Relaxed surfaces of KMnMgAs2 (I-4m2)

Miller indices refer to the conventional cell with roughly a = 4.3 Å, c = 13.0 Å. A slab's termination, or an adsorbate's site, needn't be the most stable one. Unless it was free, the lattice is the bulk crystal's, which may come from another functional.

A (001) slab (8 As, 4 K, 4 Mg and 4 Mn atoms, net moment 16 μB), relaxed in r2SCAN:
20
Lattice="6.167 0 0 0 6.167 0 0 0 28.6595" pbc="T T F"
K 0 0 8.194
As 3.084 0 9.7
As 0 3.084 9.7
Mn 1.555 1.555 11.09
Mg 4.597 1.57 11.081
Mg 1.57 4.597 11.081
Mn 4.612 4.612 11.09
As 0 0 12.446
As 3.084 3.084 12.529
K 3.084 0 14.33
K 0 3.084 14.33
As 0 0 16.13
As 3.084 3.084 16.213
Mg 1.514 1.514 17.578
Mn 4.639 1.528 17.569
Mn 1.528 4.639 17.569
Mg 4.653 4.653 17.578
As 3.084 0 18.96
As 0 3.084 18.96
K 3.084 3.084 20.465

A (001) slab (4 As, 2 K, 2 Mg and 2 Mn atoms, net moment 8 μB), relaxed in r2SCAN with the first 4 atoms held:
10
Lattice="4.3607 0 0 0 4.3607 0 0 0 26.7768" pbc="T T F"
K 0 0 12.447
As 2.18 2.18 14.33
Mg 2.18 0 15.722
Mn 0 2.18 15.722
As 0 0 7.898
Mn 2.18 0 9.166
Mg 0 2.18 9.181
As 2.18 2.18 10.576
As 0 0 17.242
K 2.18 2.18 18.571
